Relaxed structures from a DFT study of interstitial C at the 1/2⟨110⟩ edge dislocation in Cu (Fm-3m)

They can include metastable forms and reference structures, such as a clean host or a free molecule. Learned potentials proposed many of the starting structures, and made any amorphous part.

The defect in the dipole's cell (CCu744), relaxed in PBEsol with the first 496 atoms held:
745
Lattice="39.2928 0 0 0.0652 24.6673 2.1821 0 0 8.7284" pbc="T T T"
Cu 5.089 1.185 0.643
Cu 7.713 1.241 0.63
Cu 12.999 1.242 0.629
Cu 15.63 1.194 0.639
Cu 10.354 1.254 0.627
Cu 18.799 7.198 0.646
Cu 33.928 0.782 0.716
Cu 36.534 0.855 0.705
Cu 39.145 0.963 0.687
Cu 2.47 1.083 0.664
Cu 4.413 7.314 0.707
Cu 16.393 7.328 0.745
Cu 6.801 7.376 0.841
Cu 14.007 7.36 0.882
Cu 9.194 7.347 0.952
Cu 11.606 7.337 0.968
Cu 11.69 3.262 1.247
Cu 1.09 3.043 1.344
Cu 3.714 3.163 1.313
Cu 6.355 3.248 1.277
Cu 14.358 3.248 1.267
Cu 17.007 3.177 1.303
Cu 9.016 3.266 1.251
Cu 25.071 9.005 1.345
Cu 27.552 8.967 1.328
Cu 30.038 8.955 1.322
Cu 32.524 8.962 1.328
Cu 35.009 8.998 1.342
Cu 32.599 2.797 1.386
Cu 35.184 2.846 1.381
Cu 37.776 2.931 1.367
Cu 22.6 9.085 1.366
Cu 37.483 9.075 1.36
Cu 0.648 9.191 1.385
Cu 20.147 9.207 1.397
Cu 3.089 9.328 1.43
Cu 17.708 9.346 1.448
Cu 34.923 15.206 1.37
Cu 37.361 15.303 1.44
Cu 5.526 9.432 1.498
Cu 15.269 9.433 1.52
Cu 0.508 15.44 1.487
Cu 2.964 15.559 1.514
Cu 5.437 15.64 1.531
Cu 15.375 15.643 1.532
Cu 7.921 15.679 1.546
Cu 12.893 15.679 1.548
Cu 10.399 9.442 1.607
Cu 12.832 9.444 1.587
Cu 7.966 9.455 1.571
Cu 10.407 15.689 1.554
Cu 10.356 5.27 1.825
Cu 13.034 5.269 1.841
Cu 4.961 5.233 1.935
Cu 15.742 5.24 1.909
Cu 7.671 5.276 1.856
Cu 38.989 5.01 2.039
Cu 2.3 5.124 2.001
Cu 18.425 5.138 1.986
Cu 31.298 4.831 2.073
Cu 33.853 4.858 2.071
Cu 36.414 4.918 2.061
Cu 28.811 11.034 2.053
Cu 31.277 11.031 2.054
Cu 33.744 11.046 2.075
Cu 36.209 11.102 2.103
Cu 38.665 11.208 2.132
Cu 1.818 11.341 2.164
Cu 18.982 11.357 2.171
Cu 4.266 11.46 2.203
Cu 6.72 11.522 2.248
Cu 16.533 11.468 2.212
Cu 36.041 17.319 2.158
Cu 38.456 17.451 2.243
Cu 35.344 23.451 2.234
Cu 37.963 23.549 2.213
Cu 1.288 23.669 2.191
Cu 3.9 23.779 2.171
Cu 6.506 23.856 2.16
Cu 9.114 23.892 2.158
Cu 11.727 23.894 2.159
Cu 14.338 23.862 2.16
Cu 9.175 11.532 2.286
Cu 11.625 11.528 2.291
Cu 14.078 11.518 2.26
Cu 1.626 17.575 2.27
Cu 4.123 17.67 2.273
Cu 6.636 17.729 2.274
Cu 14.188 17.732 2.275
Cu 9.154 17.755 2.276
Cu 11.671 17.755 2.277
Cu 3.779 1.138 2.835
Cu 6.399 1.22 2.817
Cu 14.316 1.224 2.814
Cu 9.031 1.251 2.81
Cu 11.678 1.251 2.809
Cu 24.998 6.94 2.784
Cu 27.512 6.899 2.781
Cu 30.03 6.886 2.78
Cu 32.547 6.896 2.782
Cu 35.064 6.934 2.784
Cu 22.495 7.017 2.787
Cu 37.572 7.008 2.784
Cu 0.765 7.115 2.794
Cu 20.02 7.13 2.805
Cu 3.209 7.248 2.841
Cu 32.5 13.112 2.784
Cu 34.956 13.138 2.828
Cu 35.231 0.814 2.894
Cu 37.838 0.906 2.879
Cu 1.16 1.023 2.858
Cu 17.591 7.269 2.869
Cu 37.408 13.226 2.871
Cu 0.561 13.357 2.907
Cu 3.01 13.484 2.937
Cu 5.608 7.36 2.953
Cu 15.2 7.36 2.996
Cu 5.47 13.57 2.965
Cu 7.936 13.607 2.993
Cu 10.403 13.612 3.007
Cu 12.869 13.604 2.997
Cu 15.334 13.572 2.97
Cu 0.148 19.567 3.039
Cu 2.738 19.674 3.008
Cu 5.306 19.753 2.991
Cu 7.864 19.8 2.985
Cu 10.417 19.815 2.985
Cu 12.971 19.803 2.987
Cu 12.81 7.347 3.118
Cu 7.995 7.365 3.088
Cu 36.807 19.45 3.092
Cu 10.399 7.336 3.155
Cu 7.683 3.263 3.444
Cu 10.353 3.264 3.428
Cu 13.026 3.259 3.437
Cu 39.077 2.984 3.539
Cu 2.4 3.104 3.512
Cu 5.032 3.214 3.477
Cu 15.685 3.222 3.467
Cu 23.833 9.04 3.537
Cu 26.311 8.982 3.518
Cu 28.795 8.958 3.506
Cu 31.281 8.956 3.506
Cu 33.767 8.975 3.517
Cu 36.248 9.031 3.533
Cu 33.703 15.189 3.514
Cu 33.891 2.817 3.567
Cu 36.479 2.884 3.558
Cu 21.371 9.142 3.562
Cu 38.715 9.129 3.553
Cu 1.87 9.259 3.587
Cu 18.926 9.278 3.602
Cu 4.307 9.389 3.643
Cu 36.143 15.245 3.589
Cu 38.58 15.371 3.648
Cu 14.05 9.445 3.74
Cu 16.489 9.4 3.664
Cu 6.747 9.452 3.719
Cu 1.733 15.503 3.684
Cu 4.199 15.605 3.705
Cu 6.678 15.664 3.721
Cu 9.164 15.687 3.733
Cu 11.65 15.686 3.735
Cu 14.135 15.665 3.723
Cu 38.032 21.527 3.731
Cu 1.356 21.648 3.703
Cu 3.956 21.751 3.683
Cu 6.545 21.821 3.673
Cu 14.296 21.827 3.674
Cu 9.128 21.856 3.671
Cu 11.711 21.858 3.672
Cu 9.183 9.448 3.778
Cu 11.615 9.441 3.786
Cu 35.399 21.422 3.766
Cu 9.018 5.274 4.016
Cu 11.693 5.269 4.009
Cu 17.093 5.196 4.133
Cu 6.315 5.265 4.074
Cu 14.385 5.262 4.051
Cu 35.132 4.884 4.25
Cu 37.699 4.961 4.234
Cu 0.993 5.065 4.204
Cu 19.741 5.077 4.194
Cu 3.622 5.183 4.154
Cu 30.044 11.031 4.232
Cu 32.511 11.035 4.245
Cu 30.021 4.828 4.255
Cu 32.575 4.841 4.255
Cu 34.978 11.068 4.271
Cu 37.438 11.149 4.3
Cu 0.595 11.273 4.329
Cu 20.205 11.288 4.336
Cu 34.846 17.277 4.274
Cu 5.203 23.822 4.347
Cu 7.809 23.879 4.34
Cu 10.42 23.897 4.341
Cu 13.033 23.882 4.341
Cu 3.041 11.406 4.365
Cu 17.758 11.419 4.373
Cu 5.492 11.499 4.407
Cu 15.305 11.501 4.418
Cu 37.243 17.382 4.391
Cu 0.389 17.517 4.444
Cu 36.653 23.495 4.406
Cu 39.272 23.609 4.384
Cu 2.595 23.727 4.363
Cu 7.948 11.531 4.452
Cu 10.4 11.53 4.475
Cu 12.851 11.526 4.461
Cu 2.872 17.626 4.455
Cu 5.379 17.704 4.455
Cu 7.895 17.745 4.457
Cu 12.93 17.747 4.459
Cu 10.413 17.758 4.459
Cu 2.47 1.083 5.029
Cu 5.089 1.185 5.007
Cu 7.713 1.241 4.994
Cu 12.999 1.242 4.993
Cu 15.63 1.194 5.003
Cu 10.354 1.254 4.991
Cu 26.254 6.915 4.964
Cu 28.771 6.889 4.962
Cu 31.288 6.888 4.963
Cu 33.806 6.911 4.966
Cu 23.744 6.974 4.967
Cu 36.32 6.966 4.966
Cu 21.253 7.069 4.975
Cu 38.819 7.058 4.969
Cu 1.993 7.179 4.992
Cu 18.799 7.198 5.011
Cu 33.728 13.119 4.987
Cu 36.183 13.174 5.033
Cu 33.928 0.782 5.08
Cu 36.534 0.855 5.07
Cu 39.145 0.963 5.051
Cu 4.413 7.314 5.071
Cu 16.393 7.328 5.109
Cu 38.631 13.289 5.072
Cu 1.784 13.423 5.105
Cu 4.239 13.533 5.133
Cu 16.565 13.54 5.136
Cu 6.801 7.376 5.206
Cu 14.007 7.36 5.246
Cu 6.703 13.594 5.162
Cu 9.17 13.612 5.185
Cu 11.636 13.61 5.187
Cu 14.101 13.593 5.167
Cu 38.132 19.508 5.243
Cu 1.447 19.623 5.204
Cu 4.023 19.717 5.18
Cu 6.586 19.781 5.169
Cu 9.141 19.811 5.166
Cu 11.694 19.812 5.167
Cu 14.249 19.785 5.171
Cu 9.194 7.347 5.316
Cu 11.606 7.337 5.332
Cu 35.464 19.403 5.313
Cu 6.355 3.248 5.641
Cu 14.358 3.248 5.632
Cu 9.016 3.266 5.615
Cu 11.69 3.262 5.612
Cu 35.184 2.846 5.746
Cu 37.776 2.931 5.731
Cu 1.09 3.043 5.708
Cu 3.714 3.163 5.677
Cu 17.007 3.177 5.668
Cu 25.071 9.005 5.709
Cu 27.552 8.967 5.693
Cu 30.038 8.955 5.686
Cu 32.524 8.962 5.692
Cu 35.009 8.998 5.707
Cu 22.6 9.085 5.73
Cu 37.483 9.075 5.724
Cu 34.923 15.206 5.734
Cu 32.599 2.797 5.75
Cu 0.648 9.191 5.75
Cu 20.147 9.207 5.761
Cu 3.089 9.328 5.794
Cu 17.708 9.346 5.812
Cu 37.361 15.303 5.804
Cu 5.526 9.432 5.862
Cu 15.269 9.433 5.884
Cu 7.966 9.455 5.936
Cu 0.508 15.44 5.851
Cu 2.964 15.559 5.878
Cu 5.437 15.64 5.896
Cu 15.375 15.643 5.896
Cu 7.921 15.679 5.91
Cu 10.407 15.689 5.918
Cu 12.893 15.679 5.912
Cu 36.717 21.469 5.93
Cu 39.343 21.589 5.898
Cu 2.658 21.703 5.874
Cu 5.251 21.791 5.859
Cu 7.837 21.843 5.854
Cu 13.003 21.847 5.855
Cu 10.42 21.861 5.854
Cu 10.399 9.442 5.971
Cu 12.832 9.444 5.951
Cu 7.671 5.276 6.22
Cu 10.356 5.27 6.189
Cu 13.034 5.268 6.205
Cu 18.425 5.138 6.35
Cu 4.961 5.233 6.299
Cu 15.742 5.24 6.273
Cu 31.298 4.831 6.437
Cu 33.853 4.858 6.435
Cu 36.414 4.918 6.425
Cu 38.989 5.01 6.403
Cu 2.3 5.124 6.365
Cu 28.811 11.034 6.417
Cu 31.277 11.031 6.418
Cu 33.744 11.046 6.439
Cu 36.209 11.102 6.468
Cu 38.665 11.208 6.496
Cu 1.818 11.341 6.528
Cu 18.982 11.357 6.535
Cu 36.041 17.319 6.522
Cu 3.9 23.779 6.536
Cu 6.506 23.856 6.524
Cu 9.114 23.892 6.523
Cu 11.727 23.894 6.523
Cu 14.338 23.862 6.525
Cu 4.266 11.46 6.567
Cu 6.72 11.522 6.612
Cu 9.175 11.532 6.65
Cu 14.078 11.518 6.624
Cu 16.533 11.468 6.577
Cu 38.456 17.451 6.607
Cu 1.626 17.575 6.634
Cu 4.123 17.67 6.637
Cu 6.636 17.729 6.638
Cu 14.188 17.732 6.639
Cu 9.154 17.755 6.641
Cu 11.671 17.755 6.642
Cu 35.344 23.451 6.598
Cu 37.963 23.549 6.577
Cu 1.288 23.669 6.555
Cu 11.625 11.528 6.655
Cu 24.998 6.94 7.148
Cu 27.512 6.899 7.145
Cu 30.03 6.886 7.144
Cu 32.547 6.896 7.146
Cu 35.064 6.934 7.148
Cu 37.572 7.008 7.148
Cu 32.5 13.112 7.148
Cu 37.838 0.906 7.243
Cu 1.16 1.023 7.222
Cu 3.779 1.138 7.199
Cu 6.399 1.22 7.181
Cu 14.316 1.224 7.178
Cu 9.031 1.251 7.173
Cu 11.678 1.251 7.173
Cu 22.495 7.017 7.151
Cu 0.765 7.115 7.157
Cu 20.02 7.13 7.168
Cu 3.209 7.248 7.204
Cu 17.591 7.269 7.233
Cu 34.956 13.138 7.192
Cu 37.408 13.226 7.235
Cu 35.231 0.814 7.258
Cu 5.608 7.36 7.316
Cu 0.561 13.357 7.271
Cu 3.01 13.484 7.302
Cu 5.47 13.57 7.33
Cu 15.334 13.572 7.334
Cu 7.864 19.8 7.349
Cu 10.417 19.815 7.349
Cu 15.2 7.36 7.36
Cu 7.936 13.607 7.357
Cu 10.403 13.612 7.371
Cu 12.869 13.604 7.362
Cu 0.148 19.567 7.403
Cu 2.738 19.674 7.372
Cu 5.306 19.753 7.355
Cu 12.971 19.803 7.351
Cu 10.399 7.336 7.519
Cu 12.809 7.347 7.482
Cu 7.995 7.365 7.452
Cu 36.807 19.45 7.456
Cu 5.032 3.214 7.841
Cu 15.685 3.222 7.83
Cu 7.683 3.263 7.808
Cu 10.353 3.264 7.792
Cu 13.026 3.259 7.801
Cu 33.891 2.817 7.931
Cu 36.479 2.884 7.921
Cu 39.077 2.984 7.902
Cu 2.4 3.104 7.875
Cu 23.833 9.04 7.901
Cu 26.311 8.982 7.882
Cu 28.795 8.958 7.869
Cu 31.281 8.956 7.869
Cu 33.767 8.975 7.881
Cu 36.248 9.031 7.896
Cu 21.371 9.142 7.926
Cu 38.715 9.129 7.917
Cu 33.703 15.189 7.878
Cu 1.87 9.259 7.951
Cu 18.926 9.278 7.965
Cu 4.307 9.389 8.007
Cu 16.489 9.4 8.028
Cu 36.143 15.245 7.954
Cu 38.58 15.371 8.013
Cu 1.733 15.503 8.049
Cu 3.956 21.751 8.048
Cu 6.545 21.821 8.037
Cu 14.296 21.827 8.038
Cu 9.128 21.856 8.036
Cu 11.711 21.858 8.036
Cu 9.183 9.448 8.142
Cu 14.05 9.445 8.104
Cu 6.747 9.452 8.083
Cu 4.199 15.605 8.07
Cu 6.678 15.664 8.086
Cu 9.164 15.687 8.098
Cu 11.65 15.686 8.099
Cu 14.135 15.665 8.088
Cu 35.399 21.422 8.13
Cu 38.032 21.527 8.095
Cu 1.356 21.648 8.067
Cu 11.615 9.441 8.15
Cu 6.315 5.265 8.438
Cu 9.018 5.274 8.38
Cu 11.693 5.269 8.373
Cu 14.385 5.262 8.414
Cu 3.622 5.183 8.518
Cu 17.093 5.196 8.497
Cu 30.021 4.828 8.618
Cu 32.575 4.841 8.619
Cu 35.132 4.884 8.613
Cu 37.699 4.961 8.597
Cu 0.993 5.065 8.568
Cu 19.741 5.077 8.558
Cu 30.044 11.031 8.596
Cu 32.511 11.035 8.608
Cu 34.978 11.068 8.635
Cu 34.846 17.277 8.638
Cu 37.438 11.149 8.663
Cu 0.595 11.273 8.693
Cu 20.205 11.288 8.699
Cu 3.041 11.406 8.729
Cu 17.758 11.419 8.737
Cu 39.272 23.609 8.749
Cu 2.595 23.727 8.727
Cu 5.203 23.822 8.711
Cu 7.809 23.879 8.705
Cu 10.42 23.897 8.706
Cu 13.033 23.882 8.706
Cu 5.492 11.499 8.771
Cu 7.948 11.531 8.816
Cu 10.4 11.53 8.839
Cu 12.851 11.526 8.825
Cu 15.305 11.501 8.782
Cu 37.243 17.382 8.756
Cu 0.389 17.517 8.809
Cu 2.872 17.626 8.82
Cu 5.379 17.704 8.82
Cu 7.895 17.745 8.822
Cu 12.93 17.747 8.823
Cu 10.413 17.758 8.824
Cu 36.653 23.495 8.771
Cu 26.254 6.915 9.328
Cu 28.771 6.889 9.326
Cu 31.288 6.888 9.327
Cu 33.806 6.911 9.329
Cu 23.744 6.974 9.331
Cu 36.32 6.966 9.33
Cu 21.253 7.069 9.338
Cu 38.819 7.058 9.332
Cu 1.993 7.179 9.356
Cu 33.728 13.119 9.352
Cu 36.183 13.174 9.398
Cu 38.631 13.289 9.437
Cu 1.784 13.423 9.47
Cu 4.239 13.533 9.498
Cu 16.565 13.54 9.501
Cu 6.703 13.594 9.527
Cu 9.17 13.612 9.549
Cu 14.101 13.593 9.532
Cu 4.023 19.717 9.545
Cu 6.586 19.781 9.534
Cu 9.141 19.811 9.531
Cu 11.694 19.812 9.532
Cu 14.249 19.785 9.536
Cu 11.636 13.61 9.552
Cu 38.132 19.508 9.608
Cu 1.447 19.623 9.568
Cu 35.464 19.403 9.677
Cu 2.658 21.703 10.239
Cu 5.251 21.791 10.224
Cu 7.837 21.843 10.218
Cu 13.003 21.847 10.22
Cu 10.42 21.861 10.219
Cu 36.717 21.469 10.295
Cu 39.343 21.589 10.263
Cu 26.101 0.794 0.708
Cu 28.716 0.762 0.715
Cu 31.326 0.755 0.719
Cu 23.486 0.867 0.696
Cu 20.869 0.979 0.68
Cu 18.249 1.099 0.661
Cu 19.637 3.059 1.337
Cu 27.433 2.806 1.38
Cu 30.019 2.788 1.385
Cu 22.251 2.943 1.359
Cu 24.846 2.856 1.373
Cu 25.18 15.195 1.357
Cu 22.735 15.292 1.43
Cu 20.298 15.446 1.48
Cu 17.845 15.566 1.509
Cu 28.842 17.309 1.904
Cu 31.257 17.294 1.922
Cu 21.045 5.02 2.03
Cu 26.438 17.272 1.983
Cu 33.653 17.266 2.024
Cu 28.744 4.834 2.071
Cu 23.625 4.927 2.054
Cu 26.188 4.865 2.066
Cu 23.883 11.107 2.107
Cu 26.346 11.053 2.075
Cu 21.428 11.216 2.137
Cu 24.048 17.269 2.137
Cu 21.64 17.45 2.236
Cu 27.458 23.421 2.242
Cu 24.81 23.469 2.233
Cu 22.171 23.568 2.205
Cu 19.549 23.687 2.19
Cu 16.942 23.792 2.172
Cu 19.182 17.583 2.262
Cu 16.694 17.676 2.269
Cu 30.097 23.399 2.252
Cu 32.728 23.403 2.251
C 24.751 20.382 2.375
Cu 16.938 1.152 2.831
Cu 25.143 13.14 2.826
Cu 27.596 13.123 2.78
Cu 30.047 13.114 2.763
Cu 24.794 0.829 2.884
Cu 27.417 0.783 2.898
Cu 30.026 0.757 2.903
Cu 32.63 0.765 2.901
Cu 22.172 0.928 2.874
Cu 19.558 1.04 2.855
Cu 22.689 13.225 2.871
Cu 20.242 13.364 2.905
Cu 17.793 13.493 2.938
Cu 20.664 19.575 3.036
Cu 18.085 19.684 3.007
Cu 15.524 19.761 2.991
Cu 23.262 19.406 3.117
Cu 26.161 19.367 3.246
Cu 28.786 19.38 3.235
Cu 31.433 19.366 3.225
Cu 34.118 19.373 3.169
Cu 23.549 2.895 3.55
Cu 20.944 3 3.533
Cu 18.323 3.121 3.504
Cu 26.396 15.205 3.5
Cu 28.831 15.208 3.453
Cu 31.267 15.193 3.458
Cu 26.14 2.826 3.56
Cu 28.729 2.795 3.567
Cu 31.311 2.79 3.569
Cu 23.955 15.236 3.584
Cu 21.517 15.366 3.642
Cu 19.074 15.512 3.677
Cu 16.612 15.611 3.703
Cu 22.076 21.549 3.747
Cu 19.473 21.662 3.702
Cu 16.88 21.762 3.683
Cu 27.471 21.416 3.829
Cu 30.108 21.388 3.814
Cu 32.759 21.38 3.799
Cu 24.768 21.501 3.901
Cu 27.633 17.316 4.112
Cu 30.052 17.302 4.083
Cu 32.459 17.276 4.146
Cu 24.908 4.889 4.245
Cu 22.338 4.969 4.226
Cu 27.578 11.043 4.243
Cu 25.236 17.281 4.248
Cu 27.467 4.846 4.251
Cu 25.114 11.075 4.274
Cu 22.654 11.156 4.305
Cu 15.64 23.833 4.347
Cu 22.838 17.361 4.39
Cu 20.413 17.522 4.436
Cu 17.941 17.635 4.449
Cu 28.784 23.414 4.433
Cu 31.416 23.399 4.436
Cu 34.039 23.421 4.426
Cu 23.472 23.532 4.414
Cu 26.154 23.46 4.437
Cu 20.858 23.629 4.38
Cu 18.246 23.742 4.363
Cu 15.442 17.708 4.454
Cu 28.824 13.115 4.948
Cu 20.869 0.978 5.047
Cu 18.249 1.099 5.025
Cu 26.37 13.131 4.982
Cu 31.275 13.11 4.95
Cu 23.915 13.178 5.033
Cu 26.097 0.784 5.066
Cu 28.715 0.758 5.081
Cu 31.327 0.756 5.085
Cu 23.49 0.859 5.056
Cu 21.465 13.293 5.072
Cu 19.019 13.436 5.103
Cu 21.97 19.508 5.242
Cu 19.37 19.635 5.201
Cu 16.802 19.727 5.179
Cu 24.708 19.409 5.371
Cu 27.457 19.38 5.424
Cu 30.107 19.371 5.416
Cu 32.771 19.364 5.384
Cu 27.621 15.2 5.647
Cu 30.053 15.197 5.629
Cu 24.846 2.848 5.739
Cu 27.431 2.801 5.744
Cu 22.252 2.94 5.723
Cu 19.637 3.058 5.702
Cu 25.177 15.211 5.726
Cu 32.484 15.187 5.663
Cu 30.017 2.785 5.75
Cu 22.736 15.296 5.803
Cu 20.299 15.447 5.843
Cu 17.845 15.567 5.873
Cu 20.774 21.601 5.897
Cu 18.172 21.716 5.874
Cu 15.586 21.8 5.859
Cu 26.123 21.405 6.001
Cu 28.786 21.392 5.998
Cu 31.436 21.38 5.992
Cu 34.082 21.393 5.966
Cu 23.391 21.481 5.956
Cu 26.446 17.281 6.342
Cu 28.849 17.3 6.267
Cu 31.26 17.293 6.286
Cu 28.743 4.833 6.435
Cu 23.626 4.925 6.418
Cu 26.188 4.863 6.429
Cu 21.045 5.02 6.394
Cu 26.346 11.052 6.437
Cu 33.654 17.266 6.388
Cu 23.882 11.107 6.47
Cu 21.427 11.215 6.501
Cu 24.051 17.314 6.497
Cu 16.944 23.792 6.536
Cu 21.638 17.45 6.602
Cu 19.183 17.584 6.627
Cu 16.694 17.677 6.634
Cu 24.807 23.447 6.577
Cu 27.464 23.415 6.608
Cu 30.099 23.399 6.62
Cu 32.728 23.403 6.615
Cu 22.163 23.567 6.574
Cu 19.552 23.685 6.555
Cu 27.601 13.111 7.14
Cu 30.05 13.111 7.126
Cu 24.794 0.815 7.249
Cu 22.183 0.918 7.233
Cu 19.562 1.038 7.218
Cu 16.94 1.152 7.196
Cu 25.142 13.136 7.187
Cu 22.686 13.221 7.236
Cu 27.402 0.769 7.255
Cu 30.017 0.75 7.264
Cu 32.628 0.764 7.266
Cu 20.242 13.367 7.269
Cu 17.793 13.494 7.302
Cu 23.277 19.447 7.423
Cu 20.659 19.575 7.394
Cu 18.083 19.684 7.37
Cu 15.524 19.761 7.356
Cu 26.089 19.368 7.549
Cu 34.117 19.373 7.534
Cu 28.781 19.37 7.597
Cu 31.434 19.366 7.587
Cu 28.839 15.195 7.815
Cu 31.268 15.194 7.823
Cu 26.139 2.823 7.923
Cu 28.724 2.79 7.929
Cu 31.308 2.787 7.932
Cu 23.551 2.893 7.913
Cu 20.948 2.998 7.896
Cu 18.325 3.12 7.868
Cu 23.955 15.228 7.941
Cu 26.408 15.178 7.855
Cu 21.52 15.372 8.006
Cu 19.075 15.513 8.042
Cu 16.877 21.763 8.048
Cu 16.612 15.61 8.067
Cu 24.746 21.415 8.098
Cu 22.076 21.54 8.093
Cu 19.469 21.662 8.065
Cu 27.453 21.387 8.156
Cu 30.108 21.383 8.177
Cu 32.761 21.38 8.164
Cu 30.055 17.302 8.448
Cu 27.646 17.286 8.473
Cu 32.46 17.277 8.51
Cu 27.466 4.845 8.614
Cu 24.908 4.89 8.607
Cu 22.339 4.969 8.59
Cu 27.579 11.039 8.607
Cu 25.114 11.072 8.637
Cu 25.264 17.225 8.581
Cu 22.653 11.154 8.669
Cu 22.864 17.377 8.736
Cu 20.861 23.624 8.746
Cu 18.248 23.742 8.727
Cu 15.641 23.833 8.711
Cu 20.422 17.521 8.801
Cu 17.943 17.634 8.813
Cu 15.442 17.708 8.819
Cu 26.128 23.423 8.766
Cu 28.771 23.399 8.796
Cu 31.412 23.396 8.801
Cu 34.037 23.421 8.791
Cu 23.49 23.501 8.753
Cu 26.372 13.121 9.345
Cu 28.824 13.113 9.312
Cu 31.273 13.111 9.316
Cu 23.914 13.171 9.396
Cu 21.465 13.293 9.435
Cu 19.018 13.435 9.468
Cu 16.805 19.727 9.544
Cu 24.613 19.305 9.553
Cu 21.94 19.501 9.581
Cu 19.37 19.634 9.565
Cu 27.468 19.358 9.751
Cu 30.106 19.372 9.779
Cu 32.768 19.365 9.75
Cu 27.619 15.197 10.013
Cu 30.049 15.202 9.996
Cu 32.483 15.187 10.027
Cu 18.173 21.717 10.237
Cu 15.584 21.8 10.224
Cu 26.156 21.415 10.293
Cu 34.082 21.392 10.331
Cu 23.376 21.488 10.269
Cu 20.773 21.604 10.263
Cu 28.776 21.39 10.358
Cu 31.432 21.381 10.355
